Relaxed crystal structures

TlBa2SbO6 (C2/m), relaxed in r2SCAN:
{"group": "C2/m", "cell": {"a": 10.291, "b": 5.946, "c": 5.997, "beta": 125.46}, "sites": [["Tl", "2a", 0, 0, 0], ["Ba", "4i", 0.2496, 0, 0.748], ["Sb", "2d", 0, 0.5, 0.5], ["O", "4i", 0.2646, 0, 0.2171], ["O", "8j", 0.025, 0.264, 0.2915]]}

Li2BiSbO6 (Pnn2), relaxed in r2SCAN:
{"group": "Pnn2", "cell": {"a": 5.313, "b": 4.962, "c": 8.739}, "sites": [["Li", "2a", 0, 0, 0.692], ["Li", "2b", 0, 0.5, 0.8068], ["Sb", "2a", 0, 0, 0.0957], ["Bi", "2b", 0, 0.5, 0.4049], ["O", "4c", 0.8317, 0.2382, 0.2474], ["O", "4c", 0.3161, 0.2101, 0.0885], ["O", "4c", 0.8379, 0.2108, 0.9239]]}

Li2BiSbO6 (P2/c), relaxed in r2SCAN:
{"group": "P2/c", "cell": {"a": 4.963, "b": 8.773, "c": 5.292, "beta": 88.41}, "sites": [["Li", "2e", 0, 0.7039, 0.25], ["Li", "2f", 0.5, 0.8184, 0.25], ["Sb", "2e", 0, 0.0896, 0.25], ["Bi", "2f", 0.5, 0.3981, 0.25], ["O", "4g", 0.2425, 0.2392, 0.0812], ["O", "4g", 0.2047, 0.0796, 0.5686], ["O", "4g", 0.2833, 0.4153, 0.5864]]}

Na2BiSbO6 (P21/c), relaxed in r2SCAN:
{"group": "P2_1/n", "cell": {"a": 5.501, "b": 5.602, "c": 7.852, "beta": 90.05}, "sites": [["Na", "4e", 0.0109, 0.5466, 0.7499], ["Bi", "2a", 0, 0, 0], ["Sb", "2d", 0, 0, 0.5], ["O", "4e", 0.1009, 0.0343, 0.2578], ["O", "4e", 0.189, 0.2916, 0.5536], ["O", "4e", 0.2049, 0.3067, 0.9488]]}

Li2BiSbO6 (P2221), relaxed in r2SCAN:
{"group": "P222_1", "cell": {"a": 8.78, "b": 5.308, "c": 4.946}, "sites": [["Li", "2a", 0.4342, 0, 0], ["Li", "2b", 0.0518, 0.5, 0], ["Sb", "2a", 0.8506, 0, 0], ["Bi", "2b", 0.6598, 0.5, 0], ["O", "2c", 0, 0.8419, 0.25], ["O", "2d", 0.5, 0.3216, 0.25], ["O", "4e", 0.8414, 0.3177, 0.208], ["O", "4e", 0.6786, 0.8368, 0.2137]]}

Na2BiSbO6 (Pnn2), relaxed in r2SCAN:
{"group": "Pnn2", "cell": {"a": 5.48, "b": 5.506, "c": 8.702}, "sites": [["Na", "2a", 0, 0, 0.69], ["Na", "2b", 0, 0.5, 0.8206], ["Sb", "2a", 0, 0, 0.1029], ["Bi", "2b", 0, 0.5, 0.4091], ["O", "4c", 0.8593, 0.2374, 0.2538], ["O", "4c", 0.3083, 0.185, 0.0913], ["O", "4c", 0.8303, 0.1853, 0.9313]]}
